Relaxed structures: P-4m2 AlGaAs2(112) [zincblende (110)] on I41/amd HfSiO4(101)

2 cells of AlGaAs2(112) on 3 of HfSiO4(101), with [1-10] along [1-1-1]; the film is strained by +0.4% and −4.0% in the plane and +1.4% along its normal. The learned potential PET-MAD placed the film on the substrate, for up to three pairs of terminations. DFT then relaxed up to 6 Å on each side of the interface, with the rest of the substrate held and the rest of the film rigid, and the same atoms of each slab alone.

The interface (22 Al, 44 As, 22 Ga, 30 Hf, 120 O and 30 Si atoms), relaxed in r2SCAN+rVV10:
268
Lattice="5.5123 0 0 -0.6751 15.8135 0 0 0 57.6" pbc="T T F"
O -0.031 1.599 6.913
O 3.131 4.772 6.912
O 1.581 6.87 6.913
O 4.744 10.043 6.912
O 3.194 12.141 6.913
O 0.844 15.314 6.912
Hf 4.502 3.33 7.082
Hf 0.602 8.601 7.082
Hf 2.214 13.872 7.082
O 2.877 2.126 7.372
O 4.489 7.397 7.372
O 0.589 12.668 7.372
Si 0.278 0.205 7.653
O 0.549 4.485 7.73
Si 1.891 5.476 7.653
O 2.162 9.757 7.73
Si 3.503 10.747 7.653
O 3.774 15.028 7.73
Si 2.955 2.187 8.95
Si 4.567 7.458 8.95
Si 0.667 12.729 8.95
O 4.289 3.175 9.096
O 0.389 8.446 9.096
O 2.001 13.717 9.096
O 0.404 0.3 9.332
O 2.016 5.571 9.332
O 3.629 10.842 9.332
O 3.137 0.805 9.76
O 1.688 2.768 9.76
O 4.75 6.077 9.76
O 3.301 8.039 9.76
O 0.85 11.348 9.76
O 4.913 13.31 9.76
Hf 0.305 4.306 10.047
Hf 1.918 9.577 10.047
Hf 3.53 14.848 10.047
Hf 1.39 1.03 11.121
Hf 3.002 6.301 11.121
Hf 4.614 11.572 11.121
O -0.039 2.537 11.47
O 4.026 4.492 11.47
O 1.573 7.808 11.47
O 0.126 9.763 11.47
O 3.186 13.079 11.47
O 1.739 15.034 11.47
O 1.267 5.015 11.734
O 2.879 10.287 11.734
O 4.491 15.558 11.734
O 2.858 2.115 12.224
Si 4.162 3.079 12.244
O 4.47 7.386 12.224
Si 0.262 8.351 12.244
O 0.57 12.657 12.224
Si 1.875 13.622 12.244
Si 1.406 5.118 13.347
Si 3.018 10.39 13.347
Si 4.631 15.661 13.347
O 1.097 0.812 13.366
O 2.71 6.083 13.366
O 4.322 11.354 13.366
O 4.301 3.182 13.857
O 0.401 8.454 13.857
O 2.014 13.725 13.857
O 4.002 0.392 14.143
O 1.545 3.712 14.143
O 0.102 5.663 14.143
O 3.158 8.983 14.143
O 1.714 10.934 14.143
O 4.77 14.255 14.143
Hf 2.55 1.886 14.449
Hf 4.162 7.158 14.449
Hf 0.262 12.429 14.449
Hf 5.306 3.925 15.552
Hf 1.406 9.197 15.552
Hf 3.018 14.468 15.552
O 2.241 0.149 15.858
O 0.798 2.1 15.858
O 3.854 5.42 15.858
O 2.41 7.371 15.858
O -0.046 10.691 15.858
O 4.023 12.642 15.858
O 3.554 2.63 16.145
O 5.167 7.901 16.145
O 1.267 13.172 16.145
O 1.246 5 16.635
O 2.858 10.271 16.635
O 4.47 15.542 16.635
Si 0.937 0.693 16.655
Si 2.55 5.965 16.655
Si 4.162 11.236 16.655
Si 3.693 2.733 17.758
O 4.997 3.697 17.777
Si -0.207 8.004 17.758
O 1.097 8.969 17.777
Si 1.406 13.275 17.758
O 2.71 14.24 17.777
O 1.076 0.797 18.268
O 2.689 6.068 18.268
O 4.301 11.339 18.268
O 3.833 1.326 18.555
O 2.389 3.277 18.555
O -0.067 6.598 18.555
O 4.002 8.548 18.555
O 1.545 11.869 18.555
O 0.102 13.819 18.555
Hf 0.937 4.772 18.861
Hf 2.55 10.043 18.861
Hf 4.162 15.314 18.861
Hf 2.081 1.54 19.964
Hf 3.693 6.811 19.964
Hf -0.207 12.082 19.964
O 0.629 3.034 20.27
O 4.698 4.985 20.27
O 2.241 8.305 20.27
O 0.798 10.256 20.27
O 3.854 13.577 20.27
O 2.41 15.527 20.27
O 0.329 0.244 20.556
O 1.942 5.515 20.556
O 3.554 10.786 20.556
O 3.533 2.614 21.047
O 5.146 7.885 21.047
O 1.246 13.156 21.047
Si 4.837 3.579 21.066
Si 0.937 8.85 21.066
Si 2.55 14.121 21.066
Si 0.469 0.347 22.169
O 1.773 1.312 22.189
Si 2.081 5.618 22.169
O 3.385 6.583 22.189
Si 3.693 10.889 22.169
O 4.997 11.854 22.189
O 4.968 3.669 22.686
O 1.063 8.95 22.68
O 2.691 14.225 22.684
O 2.223 4.198 22.93
O 0.762 6.149 22.943
O 3.812 9.471 22.941
O 2.379 11.443 22.942
O 4.671 0.885 22.961
O -0.061 14.759 22.978
Hf 3.236 2.401 23.272
Hf 4.829 7.67 23.292
Hf 0.949 12.912 23.312
Hf 3.678 14.934 24.348
Hf 0.469 4.449 24.358
Hf 2.041 9.665 24.376
O 1.471 2.607 24.623
O 2.911 0.63 24.694
O 4.55 5.91 24.693
O 3.077 7.853 24.687
O 0.633 11.227 24.684
O 4.741 13.187 24.736
O 0.277 8.417 24.998
O 4.257 3.107 25.06
O 2.036 13.696 25.055
O 1.954 5.457 25.333
O 3.529 10.787 25.331
O 0.253 0.293 25.442
Si 1.595 1.215 25.404
Si 3.241 6.451 25.495
Si 4.85 11.754 25.526
O 1.733 9.479 26.571
Si 4.407 3.252 26.674
Si 0.385 8.518 26.651
Si 2.095 13.721 26.713
O 0.209 4.169 26.757
O 3.383 14.742 26.919
O 1.709 1.399 27.015
O 3.342 6.454 27.094
O 4.872 11.787 27.114
O 0.669 7.102 27.334
O 0.792 14.458 27.307
O 4.616 9.131 27.373
Hf 3.247 10.555 27.447
O 2.262 12.299 27.39
O 4.449 1.813 27.546
O 3.033 3.726 27.45
Hf 1.653 5.47 27.583
Hf -0.549 15.791 27.552
Al 2.758 2.133 28.263
As 1.687 9.262 29.842
As 1.549 0.957 29.952
As 1.172 13.022 30.078
As 1.924 5.046 30.177
Ga 2.836 7.199 30.491
Ga 2.348 14.971 30.66
Al 2.585 11.253 30.827
As 4.447 3.3 31.893
Al 0.379 9.277 32.048
Ga 0.429 5.177 32.1
Al 0.561 1.566 32.187
As 4.58 7.255 32.153
As 4.149 15.25 32.227
As 4.424 11.229 32.303
Ga 0.122 13.31 32.274
Ga 3.409 3.369 34.1
As 1.991 1.376 34.18
As 1.827 5.274 34.158
Al 3.173 7.28 34.187
As 1.655 9.213 34.16
As 1.531 13.214 34.244
Ga 2.955 11.224 34.267
Al 2.785 15.264 34.257
Ga 0.644 1.378 36.228
As 4.685 3.334 36.223
Al 0.498 5.335 36.228
As 4.515 7.262 36.234
Ga 0.307 9.285 36.228
As 4.347 11.241 36.223
Al 0.16 13.241 36.228
As 4.177 15.169 36.234
As 2.013 1.364 38.252
Al 3.338 3.365 38.257
As 1.843 5.292 38.263
Ga 3.147 7.315 38.257
As 1.675 9.271 38.252
Al 3 11.272 38.257
As 1.505 13.199 38.263
Ga 2.809 15.222 38.257
Al 0.666 1.396 40.286
As 4.683 3.323 40.292
Ga 0.475 5.346 40.285
As 4.516 7.302 40.281
Al 0.328 9.302 40.286
As 4.346 11.23 40.292
Ga 0.137 13.253 40.285
As 4.178 15.209 40.281
As 2.011 1.353 42.32
Ga 3.315 3.376 42.314
As 1.843 5.332 42.309
Al 3.169 7.333 42.314
As 1.673 9.26 42.32
Ga 2.977 11.283 42.314
As 1.506 13.239 42.309
Al 2.831 15.24 42.314
Ga 0.643 1.407 44.343
As 4.684 3.363 44.338
Al 0.497 5.364 44.343
As 4.514 7.291 44.349
Ga 0.305 9.314 44.343
As 4.346 11.27 44.338
Al 0.159 13.27 44.343
As 4.176 15.197 44.349
Al 3.318 3.382 46.345
Ga 3.13 7.34 46.347
Al 2.98 11.289 46.345
Ga 2.792 15.246 46.347
As 1.979 1.38 46.395
As 1.821 5.314 46.387
As 1.642 9.287 46.395
As 1.484 13.221 46.387
As 4.692 3.329 48.362
As 4.511 7.289 48.372
As 4.355 11.235 48.362
As 4.174 15.196 48.372
Al 0.672 1.383 48.501
Ga 0.499 5.35 48.483
Al 0.334 9.29 48.501
Ga 0.161 13.257 48.483
Ga 2.899 3.364 49.976
Al 2.728 7.3 49.992
Ga 2.562 11.271 49.976
Al 2.391 15.207 49.992
As 1.823 1.343 50.67
As 1.629 5.285 50.683
As 1.485 9.25 50.67
As 1.291 13.191 50.683

The strained slab of P-4m2 AlGaAs2(112) [zincblende (110)] alone (22 Al, 44 As and 22 Ga atoms), relaxed in r2SCAN+rVV10:
88
Lattice="5.5123 0 0 -0.6751 15.8135 0 0 0 34.56" pbc="T T F"
As 1.804 1.363 6.881
As 1.611 5.325 6.876
As 1.466 9.27 6.881
As 1.274 13.231 6.876
Al 2.883 3.39 7.567
Ga 2.719 7.328 7.573
Al 2.545 11.297 7.568
Ga 2.382 15.235 7.573
Al 0.656 1.416 9.057
Ga 0.482 5.364 9.076
Al 0.319 9.323 9.057
Ga 0.145 13.271 9.076
As 4.664 3.351 9.186
As 4.502 7.309 9.193
As 4.327 11.258 9.186
As 4.164 15.216 9.193
As 1.956 1.377 11.164
Ga 3.284 3.393 11.214
As 1.802 5.341 11.167
Al 3.128 7.355 11.217
As 1.619 9.284 11.164
Ga 2.946 11.3 11.214
As 1.464 13.247 11.167
Al 2.79 15.262 11.217
Ga 0.621 1.41 13.219
As 4.662 3.366 13.214
Al 0.475 5.367 13.219
As 4.492 7.294 13.225
Ga 0.284 9.317 13.219
As 4.324 11.273 13.214
Al 0.137 13.274 13.219
As 4.154 15.201 13.225
As 1.99 1.397 15.243
Al 3.315 3.397 15.248
Ga 3.124 7.348 15.248
As 1.652 9.304 15.243
Al 2.977 11.304 15.248
Ga 2.786 15.255 15.248
As 1.82 5.325 15.254
As 1.482 13.232 15.254
Al 0.643 1.428 17.277
As 4.66 3.355 17.282
Ga 0.452 5.378 17.276
As 4.492 7.334 17.271
Al 0.305 9.335 17.277
As 4.322 11.262 17.282
Ga 0.114 13.285 17.276
As 4.155 15.241 17.271
As 1.988 1.386 19.311
Ga 3.292 3.409 19.305
As 1.82 5.365 19.3
Al 3.145 7.365 19.305
As 1.65 9.293 19.311
Ga 2.954 11.316 19.305
As 1.483 13.272 19.3
Al 2.808 15.272 19.305
Ga 0.62 1.439 21.334
As 4.66 3.395 21.329
Al 0.473 5.396 21.334
As 4.491 7.323 21.34
Ga 0.282 9.346 21.334
As 4.323 11.302 21.329
Al 0.136 13.303 21.334
As 4.153 15.23 21.34
Al 3.295 3.415 23.335
Ga 3.107 7.372 23.338
Al 2.957 11.321 23.335
Ga 2.769 15.279 23.338
As 1.956 1.412 23.386
As 1.798 5.347 23.377
As 1.619 9.319 23.386
As 1.46 13.254 23.377
As 4.669 3.361 25.353
As 4.488 7.322 25.363
As 4.332 11.268 25.353
As 4.151 15.229 25.363
Al 0.649 1.415 25.492
Ga 0.476 5.383 25.474
Al 0.311 9.322 25.492
Ga 0.138 13.29 25.474
Ga 2.876 3.397 26.967
Al 2.705 7.333 26.982
Ga 2.539 11.304 26.967
Al 2.368 15.24 26.982
As 1.8 1.375 27.661
As 1.606 5.317 27.674
As 1.462 9.282 27.661
As 1.268 13.224 27.674
